Pb2SiTeSe3 (P21/m)

Pb2SiTeSe3 was built from Ba2SiSSe3 (P21/m; itself a constructed crystal) by replacing S by Te, then replacing Ba by Pb.

Method
The geometry is from r2SCAN (VASP, 520 eV cutoff) under symmetry constraints. Single-point runs followed with the hybrid HSE06 (VASP). Values from PBEsol (VASP) follow a separate relaxation.

Computing times, on virtual CPUs of a shared Intel Xeon server
Method | k-points | One run
r2SCAN (VASP) | 4×4×3 | not given
r2SCAN (GPAW) | 4×4×3 | 7.7 min on 8 CPUs
PBEsol (VASP) | 4×4×3 | not given
rSCAN (VASP) | 4×4×3 | not given
MS1 (VASP) | 4×4×3 | not given
B3LYP (VASP) | 2×2×2 | not given
HSE06 (VASP) | 2×2×2 | not given
One run is the wall time to compute the 14-atom cell from scratch, at fixed geometry with those k-points, plus any analysis of its bands, orbitals and charges, which differs between methods.

A machine-learned potential finds that this structure, once disturbed, distorts and gains at least 16 meV per atom. Spin-orbit coupling is left out of the properties listed below, though the crystal holds Pb and Te.

Structure
Monoclinic, P21/m (No. 11), with a = 7.138 Å, b = 6.913 Å, c = 8.849 Å, β = 107.6°
Si 2e (0.292, 3/4, 0.220)
Te 2e (0.879, 1/4, 0.075)
Se 2e (0.079, 3/4, 0.364), 4f (0.502, 0.004, 0.278)
Pb 2e (0.276, 1/4, 0.438), 2e (0.234, 1/4, 0.934)

Si has 3 Se at 2.26 to 2.27 and 1 Te at 2.53 Å.

Stability
At 0 K, the machine-learned potential PET-MAD-S 1.6 finds it unstable, with imaginary vibration at the zone centre (down to 51i cm⁻¹).

Properties
Band gap (eV): r2SCAN gives 1.26, HSE06 gives 1.56, PBEsol gives 0.76
Formation energy (eV/atom): r2SCAN gives −0.532, PBEsol gives −0.407
Volume per atom (Å³): r2SCAN gives 29.74, PBEsol gives 27.74
Harmonic-mean electron mass (m_e): r2SCAN gives 0.305, PBEsol gives 0.250

In r2SCAN the gap is nearly direct; the valence edge is mainly Se p and Te p. The hybrid B3LYP in the program VASP disagrees on the band gap, giving 1.98 eV.